Relaxed structures from a DFT study of gaseous SiCl3(NEt2); name: trichloro(diethylamino)silane

They can include metastable forms and fragments. An ion may have rearranged or come apart. Learned potentials proposed many of the starting structures.

The neutral form of SiCl3(NEt2) (4 C, 3 Cl, 10 H, 1 N and 1 Si atoms, singlet), relaxed in ωB97X-D3(BJ):
19
pbc="F F F"
Si -0.98 -1.678 -0.548
Cl -0.173 -2.338 -2.307
Cl -2.959 -1.353 -0.868
Cl -0.748 -3.218 0.764
C -0.458 1.63 -1.551
C -0.78 1.066 -0.169
N -0.254 -0.284 0.043
C 1.142 -0.368 0.487
C 1.291 -0.18 1.994
H -0.823 2.665 -1.646
H 0.628 1.633 -1.739
H -0.934 1.024 -2.337
H -0.367 1.718 0.619
H -1.868 1.051 -0.013
H 1.741 0.379 -0.062
H 1.552 -1.349 0.196
H 2.352 -0.221 2.288
H 0.889 0.793 2.317
H 0.747 -0.97 2.533

The cation of SiCl3(NEt2) (4 C, 3 Cl, 10 H, 1 N and 1 Si atoms, charge +1, doublet), relaxed in ωB97X-D3(BJ):
19
pbc="F F F"
Si -1.648 -1.13 -0.574
Cl -1.09 -1.767 -2.38
Cl -3.221 0.092 -0.614
Cl -1.85 -2.607 0.749
C -0.045 1.781 -1.485
C -0.192 1.29 -0.03
N -0.215 -0.158 -0.005
C 1.004 -0.86 0.358
C 1.198 -0.859 1.886
H 0.005 2.879 -1.466
H 0.876 1.393 -1.941
H -0.906 1.484 -2.101
H 0.649 1.638 0.585
H -1.138 1.658 0.394
H 1.842 -0.337 -0.133
H 0.949 -1.889 -0.023
H 2.137 -1.385 2.107
H 1.271 0.163 2.285
H 0.374 -1.385 2.387

The anion of SiCl3(NEt2) (4 C, 3 Cl, 10 H, 1 N and 1 Si atoms, charge -1, doublet), relaxed in ωB97X-D3(BJ):
19
pbc="F F F"
Si -1.626 -1.36 -0.588
Cl -2.253 -0.386 -2.55
Cl -3.254 -0.565 0.55
Cl -1.181 -3.128 0.81
C 0.516 1.606 -1.575
C -0.342 1.095 -0.414
N -0.265 -0.347 -0.218
C 0.945 -0.804 0.444
C 0.952 -0.575 1.958
H 0.428 2.703 -1.67
H 1.582 1.368 -1.429
H 0.18 1.145 -2.514
H -0.049 1.613 0.52
H -1.39 1.372 -0.595
H 1.819 -0.298 -0.009
H 1.076 -1.877 0.248
H 1.901 -0.926 2.402
H 0.839 0.493 2.208
H 0.123 -1.129 2.422
